Relaxed structures from a DFT study of SiH2Cl2 adsorbed on W(110)

They can include metastable forms and reference structures, such as a clean host or a free molecule. Learned potentials proposed many of the starting structures, and made any amorphous part.

A slab (Cl2H2SiW64), relaxed in rev-vdW-DF2 with the first 32 atoms held:
69
Lattice="10.9878 0 0 -3.6626 10.3594 0 0 0 25" pbc="T T F"
W 0 0 6
W 2.747 0 6
W 5.494 0 6
W 8.241 0 6
W -0.916 2.59 6
W 1.831 2.59 6
W 4.578 2.59 6
W 7.325 2.59 6
W -1.831 5.18 6
W 0.916 5.18 6
W 3.663 5.18 6
W 6.41 5.18 6
W -2.747 7.769 6
W 0 7.769 6
W 2.747 7.769 6
W 5.494 7.769 6
W 0.916 1.295 8.243
W 3.663 1.295 8.243
W 6.41 1.295 8.243
W 9.156 1.295 8.243
W 0 3.885 8.243
W 2.747 3.885 8.243
W 5.494 3.885 8.243
W 8.241 3.885 8.243
W -0.916 6.475 8.243
W 1.831 6.475 8.243
W 4.578 6.475 8.243
W 7.325 6.475 8.243
W -1.831 9.064 8.243
W 0.916 9.064 8.243
W 3.663 9.064 8.243
W 6.41 9.064 8.243
W 2.74 0.005 10.475
W 5.488 0.004 10.495
W 8.239 0.001 10.485
W -0.903 2.581 10.492
W 1.84 2.585 10.498
W 4.592 2.602 10.469
W 7.332 2.588 10.487
W -1.827 5.174 10.487
W 0.915 5.181 10.485
W 3.657 5.184 10.495
W 6.411 5.179 10.497
W -0.005 7.774 10.495
W 2.741 7.774 10.492
W 5.488 7.773 10.495
W 8.234 7.752 10.469
W -3.655 10.353 10.498
W 2.747 3.913 12.644
W 5.5 3.888 12.645
W 7.324 6.468 12.645
W 6.383 9.056 12.644
W 0.869 1.328 12.727
W 3.689 1.313 12.7
W 6.427 1.288 12.656
W 9.138 1.288 12.651
W 0.001 3.905 12.651
W 8.247 3.881 12.655
W -0.903 6.46 12.656
W 1.831 6.487 12.667
W 4.575 6.477 12.664
W -1.839 9.034 12.7
W 0.935 9.051 12.678
W 3.651 9.061 12.667
H 3.587 1.522 14.514
H -2.069 9.058 14.513
Si 2.666 0.057 14.623
Cl 0.914 1.294 15.334
Cl -0.162 9.827 16.428

A slab (Cl2H2SiW64), relaxed in rev-vdW-DF2 with the first 32 atoms held:
69
Lattice="10.9878 0 0 -3.6626 10.3594 0 0 0 25" pbc="T T F"
W 0 0 6
W 2.747 0 6
W 5.494 0 6
W 8.241 0 6
W -0.916 2.59 6
W 1.831 2.59 6
W 4.578 2.59 6
W 7.325 2.59 6
W -1.831 5.18 6
W 0.916 5.18 6
W 3.663 5.18 6
W 6.41 5.18 6
W -2.747 7.769 6
W 0 7.769 6
W 2.747 7.769 6
W 5.494 7.769 6
W 0.916 1.295 8.243
W 3.663 1.295 8.243
W 6.41 1.295 8.243
W 9.156 1.295 8.243
W 0 3.885 8.243
W 2.747 3.885 8.243
W 5.494 3.885 8.243
W 8.241 3.885 8.243
W -0.916 6.475 8.243
W 1.831 6.475 8.243
W 4.578 6.475 8.243
W 7.325 6.475 8.243
W -1.831 9.064 8.243
W 0.916 9.064 8.243
W 3.663 9.064 8.243
W 6.41 9.064 8.243
W 2.742 0.004 10.495
W 5.488 0.004 10.492
W 8.235 0.004 10.495
W -0.908 2.583 10.498
W 1.824 2.595 10.475
W 4.573 2.594 10.495
W 7.324 2.59 10.485
W -1.819 5.171 10.492
W 0.924 5.174 10.498
W 3.677 5.192 10.469
W 6.416 5.177 10.487
W -2.743 7.764 10.487
W -0.001 7.771 10.485
W 2.741 7.774 10.495
W 5.495 7.769 10.497
W 7.318 10.342 10.469
W 9.13 1.286 12.644
W 1.831 6.503 12.644
W 4.585 6.478 12.645
W 6.409 9.057 12.645
W 0.908 1.264 12.7
W 3.682 1.281 12.678
W 6.398 1.291 12.667
W -0.047 3.918 12.728
W 2.773 3.903 12.7
W 5.511 3.878 12.656
W 8.223 3.877 12.651
W -0.915 6.494 12.651
W 7.331 6.471 12.655
W -1.819 9.05 12.656
W 0.915 9.076 12.667
W 3.659 9.067 12.664
H 0.677 1.29 14.514
H 2.672 4.112 14.513
Si 1.751 2.647 14.623
Cl -0.001 3.886 15.333
Cl 2.585 2.058 16.428

A slab (Cl2H2SiW64), relaxed in rev-vdW-DF2 with the first 32 atoms held:
69
Lattice="10.9878 0 0 -3.6626 10.3594 0 0 0 25" pbc="T T F"
W 0 0 6
W 2.747 0 6
W 5.494 0 6
W 8.241 0 6
W -0.916 2.59 6
W 1.831 2.59 6
W 4.578 2.59 6
W 7.325 2.59 6
W -1.831 5.18 6
W 0.916 5.18 6
W 3.663 5.18 6
W 6.41 5.18 6
W -2.747 7.769 6
W 0 7.769 6
W 2.747 7.769 6
W 5.494 7.769 6
W 0.916 1.295 8.243
W 3.663 1.295 8.243
W 6.41 1.295 8.243
W 9.156 1.295 8.243
W 0 3.885 8.243
W 2.747 3.885 8.243
W 5.494 3.885 8.243
W 8.241 3.885 8.243
W -0.916 6.475 8.243
W 1.831 6.475 8.243
W 4.578 6.475 8.243
W 7.325 6.475 8.243
W -1.831 9.064 8.243
W 0.916 9.064 8.243
W 3.663 9.064 8.243
W 6.41 9.064 8.243
W 2.749 -0.001 10.485
W 5.488 0.008 10.484
W 8.243 0.004 10.494
W 1.817 2.586 10.483
W 4.571 2.594 10.488
W 7.322 2.591 10.49
W 10.064 2.586 10.487
W -1.822 5.175 10.496
W 0.924 5.165 10.495
W 3.661 5.197 10.486
W 6.41 5.179 10.486
W 0.009 7.765 10.498
W 2.752 7.791 10.469
W 5.497 7.766 10.493
W 8.24 7.768 10.488
W 7.323 10.356 10.492
W 0.902 1.28 12.638
W 8.227 3.884 12.647
W 3.663 9.056 12.647
W 3.66 1.275 12.662
W 6.392 1.284 12.654
W 9.141 1.286 12.654
W 2.791 3.839 12.687
W -0.018 3.868 12.723
W 5.515 3.886 12.656
W -0.948 6.496 12.661
W 1.838 6.497 12.714
W 4.588 6.479 12.659
W 7.327 6.479 12.662
W -1.855 9.076 12.656
W 0.905 9.087 12.674
W 6.401 9.059 12.667
H 0.582 7.419 13.787
H 2.816 3.674 14.54
Si 2.039 5.144 14.767
Cl 0.096 4.153 15.294
Cl 2.845 5.494 16.647
